Relaxed surfaces of Hf5B8Sn2 (P-6m2)

Miller indices refer to the conventional cell with roughly a = 3.2 Å, c = 21.2 Å. A slab's termination, or an adsorbate's site, needn't be the most stable one. Unless it was free, the lattice is the bulk crystal's, which may come from another functional.

A (0001) slab (8 B, 5 Hf and 2 Sn atoms), relaxed in PBEsol:
15
Lattice="3.1519 0 0 -1.576 2.7297 0 0 0 33.471" pbc="T T F"
Sn 0 1.82 7.335
Hf 0 0 9.923
B 1.576 0.91 11.575
B 0 1.82 11.583
Hf 0 0 13.299
B 1.576 0.91 15.018
B 0 1.82 15.019
Hf 0 0 16.735
B 1.576 0.91 18.453
B 0 1.82 18.452
Hf 0 0 20.172
B 1.576 0.91 21.896
B 0 1.82 21.888
Hf 0 0 23.548
Sn 0 1.82 26.136
